Relaxed point defects in YBi2O4Cl (P4/mmm)

Each is one defect in a periodic cell, named by the atoms that it adds and removes. Nearby atoms may have rearranged, and its site needn't be the most stable one. Unless it was free, the lattice is the bulk crystal's, which may come from another functional.

One Y vacancy (Bi16Cl8O32Y7, charge -3), loosely relaxed in r2SCAN:
63
Lattice="-7.7205 -7.7205 0 7.7205 -7.7205 0 0 -7.7205 8.9807" pbc="T T T"
Y 3.931 -7.723 0
Y -0.002 -3.789 0.001
O -1.951 -11.574 1.365
O 1.945 -11.579 1.365
O -3.853 -9.669 1.365
O -0.002 -9.654 1.371
O 3.851 -9.67 1.367
O -1.936 -7.721 1.371
O 1.93 -7.721 1.374
O -3.857 -5.774 1.366
O -0.001 -5.79 1.373
O 3.853 -5.773 1.366
O -1.952 -3.871 1.367
O 1.946 -3.865 1.365
O -0.003 -13.386 1.491
O -5.667 -7.722 1.487
O 5.66 -7.72 1.497
O -0.004 -2.057 1.494
Bi 1.887 -13.553 2.497
Bi -1.89 -13.548 2.498
Bi -1.95 -9.67 2.467
Bi 1.945 -9.672 2.463
Bi -5.831 -9.611 2.491
Bi 5.827 -9.613 2.492
Bi -1.951 -5.775 2.468
Bi 1.947 -5.771 2.467
Cl -0.009 -15.45 4.485
Cl -3.863 -11.58 4.49
Cl -0.002 -11.578 4.492
Cl 3.862 -11.578 4.491
Cl 7.716 -11.577 4.492
Cl -3.858 -7.722 4.488
Cl 0.002 -7.721 4.496
Cl 3.857 -7.726 4.488
Bi -1.952 -17.39 6.518
Bi 1.948 -17.388 6.512
Bi -5.831 -13.551 6.483
Bi 5.826 -13.554 6.487
Bi -1.951 -13.493 6.51
Bi 1.946 -13.496 6.508
Bi -1.895 -9.612 6.49
Bi 1.887 -9.616 6.483
O 0 -21.107 7.486
O -5.666 -15.443 7.48
O 5.664 -15.442 7.491
O -0.001 -9.78 7.488
O -1.949 -19.298 7.613
O 1.946 -19.292 7.613
O -3.859 -17.392 7.612
O -0.003 -17.374 7.603
O 3.853 -17.39 7.613
O -1.935 -15.44 7.606
O 1.932 -15.442 7.609
O -3.858 -13.493 7.612
O -0.004 -13.511 7.606
O 3.852 -13.495 7.613
O -1.948 -11.589 7.614
O 1.946 -11.593 7.613
Y -0.002 -19.375 8.979
Y -3.937 -15.443 8.976
Y -0.003 -15.443 8.98
Y -3.862 -11.581 8.979
Y 3.858 -11.582 8.979

One Y vacancy (Bi16Cl8O32Y7, charge -2, atomic moments summing to 0.9 μB), loosely relaxed in r2SCAN:
63
Lattice="-7.7205 -7.7205 0 7.7205 -7.7205 0 0 -7.7205 8.9807" pbc="T T T"
Y -0.002 -11.639 -0.001
Y 3.914 -7.722 0.003
Y 3.858 -3.862 -0.001
O -1.949 -11.573 1.372
O 1.943 -11.578 1.373
O -3.857 -9.663 1.371
O 0 -9.655 1.375
O 3.852 -9.667 1.371
O -1.934 -7.721 1.373
O 1.929 -7.722 1.377
O -3.857 -5.78 1.371
O 0 -5.788 1.375
O 3.852 -5.777 1.371
O -1.949 -3.87 1.37
O 1.943 -3.865 1.372
O -0.005 -13.393 1.49
O -5.68 -7.722 1.479
O 5.665 -7.723 1.496
O -0.006 -2.051 1.489
Bi -1.903 -13.538 2.505
Bi 1.898 -13.541 2.499
Bi -1.944 -9.662 2.475
Bi 1.941 -9.663 2.478
Bi -5.824 -9.623 2.501
Bi 5.818 -9.627 2.509
Bi -1.943 -5.78 2.474
Bi 1.94 -5.78 2.476
Cl -0.002 -15.439 4.48
Cl -3.86 -11.58 4.489
Cl -0.003 -11.584 4.49
Cl 3.856 -11.588 4.49
Cl -3.862 -7.72 4.49
Cl -0.001 -7.721 4.499
Cl 3.857 -7.719 4.489
Cl -0.001 -3.862 4.49
Bi -1.945 -17.385 6.499
Bi 1.939 -17.383 6.503
Bi -5.822 -13.538 6.473
Bi -1.946 -13.502 6.504
Bi 1.939 -13.502 6.507
Bi 5.819 -13.541 6.478
Bi -1.902 -9.623 6.478
Bi 1.899 -9.627 6.471
O 0.001 -21.114 7.491
O -5.669 -15.442 7.483
O 5.676 -15.442 7.5
O 0.001 -9.772 7.49
O -1.947 -19.298 7.607
O 1.944 -19.293 7.608
O -3.857 -17.388 7.609
O -0.005 -17.375 7.603
O 3.853 -17.384 7.608
O -1.935 -15.444 7.602
O 1.931 -15.443 7.606
O -3.858 -13.497 7.608
O -0.005 -13.51 7.602
O 3.854 -13.501 7.608
O -1.947 -11.586 7.606
O 1.945 -11.591 7.608
Y -3.919 -15.442 8.976
Y -0.002 -15.442 8.98
Y -3.863 -11.582 8.98
Y -0.002 -11.526 8.98

One interstitial O atom (Bi16Cl8O33Y8, charge -1, atomic moments summing to 0.9 μB), loosely relaxed in r2SCAN:
65
Lattice="-7.7205 -7.7205 0 7.7205 -7.7205 0 0 -7.7205 8.9807" pbc="T T T"
Y 3.808 -11.589 0.006
Y -3.914 -7.719 0.007
Y -0.023 -7.734 0.003
Y -0.023 -3.854 0.002
O -0.053 -13.515 1.372
O -1.913 -11.589 1.375
O 1.935 -11.443 1.44
O -3.849 -9.685 1.397
O -0.001 -9.633 1.388
O 3.872 -9.623 1.395
O -5.786 -7.865 1.44
O -1.935 -7.738 1.395
O 1.929 -7.703 1.362
O 5.808 -7.72 1.374
O -3.746 -5.794 1.397
O -0.001 -5.794 1.372
O 3.867 -5.795 1.386
O -1.935 -3.851 1.394
O 1.929 -3.885 1.363
O -0.001 -1.955 1.388
Bi 1.96 -13.515 2.346
Bi -1.946 -13.514 2.497
Bi -5.786 -9.713 2.53
Bi -1.923 -9.659 2.492
Bi 1.935 -9.595 2.529
Bi 5.797 -9.649 2.492
Bi -1.893 -5.794 2.516
Bi 1.933 -5.794 2.494
Cl -3.861 -15.415 4.484
Cl -0.002 -15.415 4.492
Cl 3.862 -15.425 4.477
Cl -3.86 -11.613 4.486
Cl -0.001 -11.614 4.493
Cl 3.861 -11.604 4.477
Cl -0.001 -7.706 4.501
Cl -0.002 -3.883 4.502
Bi 1.924 -17.315 6.448
Bi 1.924 -9.714 6.447
Bi -1.939 -17.369 6.485
Bi -1.914 -13.515 6.481
Bi 1.926 -13.515 6.484
Bi 5.752 -13.514 6.463
Bi -1.939 -9.66 6.486
Bi -5.822 -13.514 6.632
O 1.923 -19.163 7.538
O -5.797 -15.587 7.536
O -0.114 -21.235 7.582
O -1.927 -19.291 7.583
O -3.86 -17.396 7.591
O 3.86 -17.354 7.59
O -0.013 -17.342 7.582
O 5.794 -15.458 7.583
O -1.949 -15.439 7.603
O 1.93 -15.423 7.616
O -3.808 -13.514 7.605
O -0.007 -13.515 7.592
O 3.86 -13.515 7.606
O -1.948 -11.59 7.603
O 1.93 -11.606 7.615
O -0.012 -9.687 7.581
Y -3.839 -19.295 8.976
Y 0.051 -19.309 8.971
Y 3.882 -15.455 8.975
Y -7.67 -15.441 8.971
O -5.786 -13.515 8.977

One interstitial Cl atom (Bi16Cl9O32Y8, charge -1), loosely relaxed in r2SCAN:
65
Lattice="-7.7205 -7.7205 0 7.7205 -7.7205 0 0 -7.7205 8.9807" pbc="T T T"
O -1.935 -11.583 1.341
O 1.927 -11.549 1.322
O 0.018 -9.644 1.347
O 3.843 -9.643 1.344
O -5.797 -7.721 1.316
O 0.017 -5.798 1.344
O 3.844 -5.798 1.343
O -1.935 -3.858 1.341
O 1.927 -3.897 1.313
O -0.033 -13.516 1.361
O -3.838 -9.645 1.362
O -1.917 -7.72 1.358
O 1.929 -7.721 1.376
O 5.772 -7.72 1.362
O -3.84 -5.798 1.365
O -0.036 -1.926 1.357
Bi 1.923 -13.474 2.434
Bi -5.797 -9.691 2.428
Bi -1.96 -13.508 2.473
Bi -1.904 -9.659 2.468
Bi 5.76 -9.653 2.473
Bi 1.931 -9.639 2.477
Bi -1.903 -5.782 2.467
Bi 1.931 -5.802 2.472
Cl 0.005 -19.238 4.472
Cl 2.013 -15.45 4.459
Cl -0.827 -15.434 4.491
Cl 3.852 -11.661 4.472
Cl 0.001 -11.642 4.473
Cl -3.872 -11.498 4.472
Cl -2.906 -7.714 4.495
Cl 0.261 -7.718 4.462
Cl 3.663 -7.716 4.468
Bi -1.964 -17.375 6.477
Bi 1.92 -17.407 6.515
Bi -5.791 -13.519 6.469
Bi -1.965 -13.508 6.477
Bi 1.921 -13.48 6.51
Bi 5.818 -13.502 6.483
Bi -1.902 -9.659 6.483
Bi 1.93 -9.643 6.464
O 0.024 -21.236 7.605
O -1.933 -19.298 7.616
O 1.927 -19.328 7.624
O -3.886 -17.368 7.604
O -0.037 -17.363 7.589
O 3.882 -17.362 7.581
O -5.79 -15.441 7.562
O -1.957 -15.441 7.588
O 1.923 -15.441 7.626
O 5.811 -15.441 7.596
O -3.885 -13.515 7.607
O -0.035 -13.52 7.585
O 3.881 -13.52 7.579
O -1.933 -11.583 7.615
O 1.927 -11.557 7.615
O 0.026 -9.646 7.602
Y -0.009 -19.3 8.965
Y -3.865 -15.442 8.972
Y -0.008 -15.441 8.959
Y 3.862 -15.441 8.956
Y -3.858 -11.579 8.965
Y -0.009 -11.583 8.961
Y 3.863 -11.583 8.961
Y -0.002 -7.721 8.97

One interstitial Bi atom (Bi17Cl8O32Y8, charge +5), relaxed in r2SCAN:
65
Lattice="-7.7205 -7.7205 0 7.7205 -7.7205 0 0 -7.7205 8.9807" pbc="T T T"
Y -0.199 -11.383 0.006
Y 4.061 -11.38 0.005
Y 3.838 -7.701 0
O 1.923 -11.688 1.347
O -5.794 -7.614 1.337
O -3.968 -5.787 1.337
O 0.114 -13.51 1.354
O -1.952 -11.579 1.406
O -3.853 -9.674 1.402
O -0.011 -9.632 1.41
O 3.869 -9.632 1.408
O -1.915 -7.73 1.404
O 1.928 -7.723 1.387
O 5.771 -7.727 1.403
O -0.001 -5.795 1.389
O 3.856 -5.794 1.388
O -1.91 -3.855 1.408
O 1.928 -3.863 1.389
O -0.006 -1.953 1.405
Bi -1.986 -13.514 2.499
Bi -5.788 -9.704 2.493
Bi 1.931 -9.598 2.496
Bi -1.882 -5.794 2.491
Bi 1.929 -5.792 2.492
Bi -1.932 -9.653 2.556
Bi 5.795 -9.65 2.554
Bi 1.907 -13.504 2.932
Cl 0.048 -15.387 4.439
Cl 0.05 -11.642 4.436
Cl -3.907 -15.397 4.526
Cl 3.811 -15.402 4.467
Cl -7.669 -11.628 4.521
Cl -3.906 -11.638 4.526
Cl 3.81 -11.624 4.464
Cl 0.053 -7.679 4.521
Bi -5.796 -13.522 6.044
Bi -1.928 -17.381 6.425
Bi -1.935 -9.655 6.422
Bi 1.932 -17.325 6.486
Bi -1.888 -13.515 6.483
Bi 1.925 -13.516 6.488
Bi 5.731 -13.515 6.485
Bi 1.93 -9.709 6.482
O 0.115 -21.235 7.635
O 1.942 -19.417 7.636
O -1.947 -19.302 7.576
O -3.85 -17.399 7.568
O -0.004 -17.36 7.576
O 3.868 -17.352 7.575
O -1.906 -15.455 7.571
O 1.929 -15.445 7.59
O 5.772 -15.449 7.572
O -5.791 -15.342 7.627
O -3.969 -13.527 7.629
O -0.003 -13.514 7.589
O 3.856 -13.515 7.59
O -1.914 -11.578 7.574
O 1.93 -11.585 7.592
O -0.011 -9.675 7.571
Y -3.657 -15.649 8.973
Y 0.021 -15.423 8.979
Bi -5.782 -13.515 8.979
Y 0.021 -11.607 8.978
Y 3.838 -11.607 8.98
Y -0.198 -7.927 8.976

O in place of one Cl atom (Bi16Cl7O33Y8, charge -1), loosely relaxed in r2SCAN:
64
Lattice="-7.7205 -7.7205 0 7.7205 -7.7205 0 0 -7.7205 8.9807" pbc="T T T"
Y 0.023 -11.571 0.031
Y -3.845 -7.711 0.013
Y -0.019 -7.72 0.012
Y 3.849 -7.72 0.009
Y 0.014 -3.86 0.026
Y 3.816 -11.605 0.067
Y -3.904 -11.55 0.064
O 1.911 -11.464 1.306
O -5.762 -7.722 1.281
O 5.796 -7.711 1.346
O 1.903 -3.941 1.334
O -0.004 -13.52 1.39
O -1.938 -11.626 1.403
O -3.836 -9.637 1.367
O -0.064 -9.639 1.382
O 3.885 -9.616 1.415
O -1.931 -7.723 1.407
O 1.908 -7.72 1.352
O -3.812 -5.797 1.35
O -0.058 -5.797 1.372
O 3.867 -5.812 1.41
O -1.929 -3.805 1.408
O -0.002 -1.911 1.374
Bi -1.942 -13.53 2.501
Bi 1.9 -9.672 2.467
Bi -1.982 -9.648 2.499
Bi 5.793 -9.618 2.503
Bi -1.985 -5.784 2.495
Bi 1.893 -5.766 2.472
Bi -5.946 -9.433 2.644
Bi 1.742 -13.781 2.678
O 0.775 -15.444 3.746
Cl 0.011 -19.242 4.504
Cl -3.828 -15.437 4.521
Cl -3.837 -11.622 4.541
Cl 0.011 -11.64 4.501
Cl 3.895 -11.533 4.548
Cl -3.73 -7.714 4.521
Cl -0.008 -7.723 4.54
Bi -1.95 -17.384 6.497
Bi 1.931 -17.369 6.478
Bi -5.8 -13.508 6.46
Bi -1.95 -13.491 6.495
Bi 1.932 -13.505 6.483
Bi 5.77 -13.489 6.496
Bi -1.953 -9.665 6.494
Bi 1.921 -9.644 6.464
O -0.013 -21.222 7.604
O -1.939 -19.273 7.617
O 1.924 -19.308 7.562
O -3.871 -17.364 7.58
O 0.014 -17.36 7.591
O 3.847 -17.376 7.618
O -5.8 -15.437 7.565
O -1.921 -15.435 7.603
O 1.929 -15.435 7.585
O 5.775 -15.44 7.584
O -3.874 -13.509 7.572
O 0.013 -13.513 7.59
O 3.851 -13.499 7.62
O -1.938 -11.601 7.618
O 1.926 -11.568 7.575
O -0.014 -9.653 7.596
Y -0.01 -7.717 8.937

O in place of one Y atom (Bi16Cl8O33Y7, charge +1, atomic moments summing to 1.7 μB), loosely relaxed in r2SCAN:
64
Lattice="-7.7205 -7.7205 0 7.7205 -7.7205 0 0 -7.7205 8.9807" pbc="T T T"
Y 3.842 -11.601 0.01
Y -0.014 -7.732 0.035
Y 3.846 -3.874 0.018
Y 3.799 -7.724 0.096
Y -0.004 -3.919 0.091
O -1.94 -11.617 1.348
O 3.808 -9.691 1.343
O -3.906 -9.65 1.349
O -1.97 -3.913 1.341
O 1.91 -11.613 1.407
O -0.006 -9.669 1.388
O -1.95 -7.728 1.382
O 1.916 -7.728 1.424
O 5.656 -7.732 1.418
O -3.897 -5.815 1.405
O -0.006 -5.804 1.42
O 3.813 -5.785 1.4
O 1.929 -3.901 1.404
O -0.011 -2.055 1.412
O 0.02 -13.484 1.471
O -5.775 -7.698 1.463
Bi -1.953 -9.669 2.447
Bi 5.813 -9.63 2.45
Bi -1.929 -13.591 2.482
Bi -5.871 -9.658 2.487
Bi 1.911 -9.685 2.502
Bi -1.967 -5.812 2.499
Bi 1.916 -5.806 2.54
Bi 1.918 -13.51 2.559
Cl 3.865 -15.465 4.548
Cl -0.008 -15.439 4.518
Cl 7.67 -11.597 4.525
Cl 3.841 -7.772 4.53
Cl -0.011 -7.734 4.507
Cl -3.841 -11.561 4.573
Cl -0.023 -11.58 4.552
Cl 3.861 -11.579 4.57
Bi -2.183 -9.902 6.214
Bi -1.882 -17.325 6.446
Bi 5.839 -13.32 6.414
Bi 2.119 -9.602 6.416
Bi 1.872 -17.361 6.488
Bi -1.921 -13.566 6.491
Bi -5.828 -13.54 6.501
Bi 1.933 -13.51 6.54
O -0.032 -21.103 7.49
O 3.885 -17.319 7.528
O -5.663 -15.471 7.487
O -1.885 -11.554 7.528
O 1.958 -19.26 7.623
O -1.95 -19.246 7.562
O -3.803 -17.391 7.561
O -0.014 -17.372 7.621
O 5.997 -15.617 7.572
O -1.929 -15.454 7.616
O 1.914 -15.447 7.64
O 3.945 -13.576 7.619
O -3.823 -13.483 7.618
O -0.007 -13.526 7.636
O 1.874 -11.505 7.62
O -0.16 -9.463 7.553
O -0.455 -8.192 7.994
Y 0.016 -19.347 8.967
Y -3.901 -15.424 8.954

O in place of one Y atom (Bi16Cl8O33Y7, charge -1), loosely relaxed in r2SCAN:
64
Lattice="-7.7205 -7.7205 0 7.7205 -7.7205 0 0 -7.7205 8.9807" pbc="T T T"
Y -3.863 -11.582 0.01
Y 3.864 -11.577 0.024
Y -0.002 -7.72 0.028
Y 3.914 -7.739 0.027
Y -0.019 -3.806 0.024
Y -0.005 -11.595 0.084
Y -3.877 -7.726 0.079
O 3.853 -5.771 1.345
O 1.949 -3.868 1.345
O -1.958 -11.56 1.372
O 1.948 -11.566 1.352
O -3.845 -9.675 1.374
O -0.005 -9.665 1.406
O 3.859 -9.676 1.38
O -1.947 -7.727 1.403
O 1.929 -7.731 1.395
O -3.846 -5.773 1.354
O -0.009 -5.79 1.395
O -1.957 -3.865 1.38
O -0.013 -13.368 1.493
O -5.65 -7.732 1.49
O 5.657 -7.724 1.511
O -0.006 -2.063 1.505
Bi -1.902 -13.553 2.496
Bi 1.886 -13.555 2.484
Bi -1.949 -9.668 2.506
Bi 1.958 -9.664 2.492
Bi -5.835 -9.623 2.493
Bi 5.832 -9.612 2.514
Bi -1.945 -5.763 2.492
Bi 1.944 -5.777 2.458
Cl -0.019 -15.456 4.508
Cl 3.863 -15.404 4.528
Cl 0.032 -11.577 4.529
Cl -0.015 -7.742 4.488
Cl 0.017 -19.351 4.593
Cl -3.905 -15.424 4.592
Cl -3.884 -11.602 4.558
Cl 3.856 -11.588 4.566
Bi -5.623 -13.34 6.296
Bi 5.679 -13.605 6.442
Bi 1.838 -9.765 6.438
Bi -1.949 -17.39 6.535
Bi 1.92 -17.335 6.504
Bi -1.898 -13.52 6.509
Bi 1.906 -13.535 6.483
Bi -1.922 -9.64 6.493
O 0.137 -21.382 7.549
O 1.882 -19.32 7.547
O 5.621 -15.453 7.489
O -5.931 -15.322 7.54
O -0.01 -9.824 7.48
O -1.871 -19.376 7.603
O -0.004 -17.365 7.641
O 3.814 -17.415 7.623
O -3.927 -17.322 7.603
O -1.927 -15.444 7.638
O 1.925 -15.435 7.631
O -3.885 -13.554 7.551
O 0.002 -13.517 7.628
O 3.828 -13.492 7.575
O -1.974 -11.622 7.623
O 1.948 -11.616 7.578
O -7.224 -14.961 8.148

O in place of one Y atom (Bi16Cl8O33Y7, charge -3), loosely relaxed in r2SCAN:
64
Lattice="-7.7205 -7.7205 0 7.7205 -7.7205 0 0 -7.7205 8.9807" pbc="T T T"
Y -3.851 -11.6 0.019
Y 3.85 -11.577 0.013
Y -3.951 -7.738 0.001
Y 0.001 -7.72 0.025
Y 0.025 -3.815 0.002
Y 3.838 -7.73 0.124
O -1.938 -3.883 1.348
O -1.927 -11.579 1.353
O 1.927 -11.595 1.375
O -3.862 -9.687 1.383
O 0.003 -9.66 1.38
O 3.822 -9.7 1.4
O -1.947 -7.733 1.378
O -3.862 -5.771 1.368
O 0.003 -5.799 1.389
O 3.831 -5.763 1.402
O 1.937 -3.871 1.384
O -0.004 -13.429 1.461
O -5.658 -7.732 1.49
O 1.903 -7.729 1.451
O 0.006 -2.05 1.466
O 5.601 -7.739 1.585
Bi -1.879 -13.551 2.505
Bi 1.875 -13.568 2.492
Bi -1.952 -9.682 2.473
Bi 1.919 -9.699 2.509
Bi -5.836 -9.618 2.499
Bi 5.844 -9.64 2.497
Bi -1.959 -5.782 2.465
Bi 1.931 -5.758 2.513
Cl -0.01 -11.632 4.39
Cl -0.015 -15.455 4.488
Cl -3.829 -15.441 4.512
Cl 3.884 -15.427 4.527
Cl -7.709 -11.564 4.478
Cl -3.878 -11.602 4.483
Cl 3.884 -11.599 4.47
Cl 0.01 -7.738 4.48
Bi 5.832 -13.381 6.437
Bi 1.99 -9.676 6.428
Bi 1.991 -17.366 6.53
Bi -1.915 -17.349 6.511
Bi -5.809 -13.59 6.469
Bi -1.95 -13.523 6.514
Bi 1.958 -13.493 6.521
Bi -1.848 -9.765 6.453
O 0.105 -10.161 7.235
O 0.031 -21.045 7.421
O -5.688 -15.504 7.463
O -1.937 -19.277 7.603
O 1.994 -19.27 7.608
O -3.799 -17.384 7.633
O 0.007 -17.372 7.615
O 3.901 -17.313 7.62
O -1.915 -15.434 7.623
O -3.867 -13.531 7.623
O -0.006 -13.502 7.617
O 3.829 -13.468 7.585
O -1.996 -11.623 7.613
O 2.044 -11.611 7.635
O 1.917 -15.432 7.657
O 5.546 -14.987 7.807
O -1.174 -8.325 7.854
Y 0.024 -19.383 8.978

O in place of one Y atom (Bi16Cl8O33Y7, charge -2, atomic moments summing to 0.9 μB), loosely relaxed in r2SCAN:
64
Lattice="-7.7205 -7.7205 0 7.7205 -7.7205 0 0 -7.7205 8.9807" pbc="T T T"
Y 0.02 -11.643 0.018
Y 3.844 -11.597 0.022
Y -3.95 -7.726 0.005
Y 0.008 -7.722 0.021
Y 3.86 -3.865 0.004
Y 0.032 -3.839 0.015
Y 3.851 -7.725 0.092
O -1.949 -11.564 1.348
O -1.94 -3.889 1.339
O 1.938 -11.588 1.383
O -3.865 -9.666 1.365
O 0.008 -9.656 1.387
O 3.832 -9.682 1.379
O -1.938 -7.718 1.371
O 1.926 -7.726 1.427
O -3.866 -5.782 1.379
O 0.014 -5.793 1.386
O 3.825 -5.763 1.368
O 1.941 -3.867 1.369
O -0.002 -2.04 1.435
O -0.012 -13.406 1.483
O -5.7 -7.716 1.469
O 5.626 -7.702 1.535
Bi 1.874 -13.568 2.51
Bi -1.89 -13.526 2.502
Bi -1.955 -9.658 2.466
Bi 1.933 -9.691 2.506
Bi -5.843 -9.599 2.48
Bi 5.841 -9.622 2.474
Bi -1.959 -5.783 2.474
Bi 1.939 -5.762 2.502
Cl 0 -19.283 4.504
Cl -3.844 -15.432 4.503
Cl -0.013 -15.448 4.479
Cl -0.054 -11.588 4.491
Cl 3.896 -11.589 4.488
Cl -3.825 -11.545 4.547
Cl -3.828 -7.737 4.515
Cl -0.004 -7.73 4.526
Bi 5.874 -13.337 6.406
Bi 2.004 -9.627 6.412
Bi 1.964 -17.377 6.522
Bi -1.912 -17.333 6.489
Bi -5.824 -13.57 6.482
Bi -1.941 -13.563 6.495
Bi 1.979 -13.512 6.502
Bi -1.927 -9.832 6.451
O 0.088 -9.944 7.33
O 0.001 -21.103 7.484
O -5.693 -15.478 7.468
O 5.616 -15.277 7.536
O -1.924 -19.252 7.588
O 1.961 -19.279 7.618
O -3.823 -17.386 7.604
O 0.009 -17.357 7.607
O 3.893 -17.37 7.612
O -1.928 -15.448 7.627
O -3.853 -13.516 7.616
O 0.002 -13.526 7.6
O 3.914 -13.51 7.57
O -1.952 -11.636 7.589
O 1.992 -11.621 7.601
O 1.951 -15.436 7.65
O -1.234 -8.449 8.226

O in place of one Bi atom (Bi15Cl8O33Y8, charge +1), loosely relaxed in r2SCAN:
64
Lattice="-7.7205 -7.7205 0 7.7205 -7.7205 0 0 -7.7205 8.9807" pbc="T T T"
Y -0.03 -7.724 0.009
Y -3.863 -3.871 0
Y 3.846 -3.864 0
O 1.943 -11.285 1.081
O -3.611 -5.761 1.131
O -1.912 -11.728 1.36
O -0.105 -9.664 1.428
O -4.008 -9.615 1.366
O 3.973 -9.562 1.421
O -1.959 -7.802 1.434
O 1.883 -7.782 1.353
O 5.865 -7.569 1.354
O -0.072 -5.824 1.353
O -1.852 -3.74 1.426
O 0.137 -1.846 1.358
O 3.761 -5.832 1.464
O 1.883 -3.941 1.457
O 0.284 -13.571 1.556
O -5.893 -7.424 1.555
O 1.388 -14.027 2.192
Bi 1.939 -9.725 2.448
Bi -1.95 -9.652 2.527
Bi 5.84 -9.598 2.523
Bi 1.801 -5.897 2.531
Bi -2.026 -5.767 2.472
Bi -2.128 -13.513 2.591
Bi -5.8 -9.834 2.598
Cl -3.856 -15.405 4.459
Cl -3.939 -11.67 4.451
Cl -7.7 -11.557 4.468
Cl -0.017 -11.544 4.55
Cl 3.925 -11.479 4.521
Cl -0.078 -7.813 4.488
Cl 0.005 -15.432 4.599
Cl -3.835 -7.762 4.565
Bi 1.915 -13.512 6.443
Bi -1.972 -9.687 6.442
Bi -1.941 -17.358 6.466
Bi 1.92 -17.339 6.47
Bi -5.832 -13.543 6.49
Bi -1.915 -13.503 6.465
Bi 5.757 -13.492 6.509
Bi 1.94 -9.665 6.513
O 1.897 -19.334 7.473
O -3.907 -13.525 7.476
O -1.938 -19.256 7.588
O -3.834 -17.363 7.601
O 0.013 -17.353 7.615
O 3.822 -17.379 7.59
O 5.752 -15.485 7.566
O -1.928 -15.414 7.616
O 1.932 -15.421 7.589
O 0.017 -13.5 7.58
O 3.871 -13.496 7.638
O -1.939 -11.604 7.597
O 1.94 -11.558 7.632
O -0.042 -9.679 7.567
O -0.058 -21.238 7.721
O -5.807 -15.476 7.728
Y 0.03 -19.219 8.945
Y -0.084 -7.792 8.853
Y 3.84 -15.453 8.969
Y -3.789 -15.376 8.956
Y -0.021 -11.598 8.972

O in place of one Bi atom (Bi15Cl8O33Y8, charge -1), loosely relaxed in r2SCAN:
64
Lattice="-7.7205 -7.7205 0 7.7205 -7.7205 0 0 -7.7205 8.9807" pbc="T T T"
Y -3.864 -11.576 0.009
Y -3.868 -7.711 0.012
Y -0.007 -7.717 0.006
Y 3.863 -7.723 0.017
Y -3.832 -3.95 0.004
Y -0.015 -3.848 0.029
O -5.754 -8.036 1.106
O -3.562 -5.829 1.121
O -1.871 -11.67 1.344
O 0.083 -9.715 1.345
O 0.197 -13.446 1.444
O 1.86 -11.774 1.429
O -3.747 -9.733 1.432
O 3.759 -9.691 1.375
O -1.849 -7.829 1.431
O 5.83 -7.615 1.375
O -0.032 -5.773 1.367
O -1.937 -3.79 1.436
O 1.913 -3.823 1.37
O -0.076 -1.926 1.437
O 1.908 -7.699 1.452
O 3.831 -5.773 1.451
O 1.42 -12.995 2.116
Bi -1.881 -9.699 2.523
Bi -5.767 -9.592 2.471
Bi 5.783 -9.647 2.525
Bi -1.991 -5.815 2.47
Bi 1.883 -5.745 2.514
Bi -1.956 -13.489 2.553
Bi 1.907 -9.627 2.553
Cl -0.058 -19.249 4.516
Cl -3.837 -11.615 4.496
Cl 0.036 -7.746 4.491
Cl 3.811 -7.67 4.464
Cl -0.044 -15.461 4.562
Cl -0.022 -11.567 4.64
Cl 3.88 -11.54 4.568
Cl -3.764 -7.81 4.556
Bi -5.814 -13.489 6.447
Bi 1.954 -17.355 6.491
Bi -1.959 -17.344 6.455
Bi -1.912 -13.513 6.476
Bi 1.925 -13.508 6.473
Bi 5.77 -13.537 6.495
Bi -1.926 -9.661 6.492
Bi 1.93 -9.67 6.473
O -5.802 -15.402 7.473
O -3.901 -13.499 7.477
O -0.033 -21.226 7.639
O -1.946 -19.281 7.573
O 1.922 -19.267 7.636
O -3.882 -17.374 7.606
O -0.021 -17.354 7.574
O 3.88 -17.377 7.61
O 1.948 -15.451 7.637
O 5.796 -15.465 7.612
O -1.929 -15.423 7.604
O 0.023 -13.522 7.602
O 3.871 -13.528 7.635
O -1.925 -11.607 7.635
O 1.938 -11.608 7.605
O 0.026 -9.657 7.635
Y -0.037 -19.267 8.873
Y -7.635 -15.473 8.98

O in place of one Bi atom (Bi15Cl8O33Y8, charge -3), loosely relaxed in r2SCAN:
64
Lattice="-7.7205 -7.7205 0 7.7205 -7.7205 0 0 -7.7205 8.9807" pbc="T T T"
Y -3.829 -11.616 0.042
Y 3.832 -11.622 0.02
Y -3.884 -7.683 0.016
Y -0.029 -7.736 0.034
Y 3.89 -7.693 0.04
Y -0.029 -3.849 0.034
O 0.292 -13.513 0.917
O 1.974 -11.22 1.086
O -5.739 -8.097 1.075
O -3.658 -5.792 1.173
O -1.843 -11.742 1.433
O -3.741 -9.774 1.436
O -0.079 -9.658 1.393
O 3.969 -9.541 1.436
O 1.89 -7.758 1.399
O 5.855 -7.58 1.416
O -0.031 -5.791 1.373
O 3.754 -5.793 1.385
O 1.891 -3.826 1.4
O -0.077 -1.928 1.398
O -1.927 -7.78 1.456
O -1.927 -3.803 1.453
O 0.261 -13.597 2.376
Bi -1.899 -9.697 2.55
Bi 1.948 -9.698 2.462
Bi -5.773 -9.606 2.461
Bi 5.815 -9.61 2.548
Bi -2.041 -5.792 2.479
Bi 1.89 -5.792 2.484
Bi -1.874 -13.525 2.666
Cl -0.024 -19.269 4.516
Cl -3.884 -11.56 4.545
Cl -0.025 -7.754 4.516
Cl 3.833 -7.747 4.545
Cl 3.89 -11.542 4.562
Cl -3.826 -7.761 4.56
Cl -0.06 -15.506 4.74
Cl -0.054 -11.521 4.722
Bi -5.802 -13.513 6.368
Bi -1.938 -17.371 6.501
Bi 1.949 -17.345 6.481
Bi -1.932 -13.513 6.498
Bi 1.924 -13.513 6.498
Bi 5.796 -13.513 6.47
Bi -1.938 -9.656 6.501
Bi 1.948 -9.679 6.487
O 0.004 -21.231 7.47
O 1.934 -19.319 7.458
O -5.788 -15.424 7.457
O -3.897 -13.512 7.505
O -1.926 -19.295 7.617
O -3.87 -17.389 7.629
O 3.85 -17.357 7.628
O 0.018 -17.34 7.595
O 5.796 -15.45 7.609
O -1.934 -15.439 7.629
O 1.942 -15.409 7.648
O -0.009 -13.512 7.622
O 3.886 -13.514 7.609
O -1.935 -11.588 7.629
O 0.016 -9.686 7.596
O 1.945 -11.618 7.65
Y 0.074 -19.273 8.954
Y -7.647 -15.471 8.959
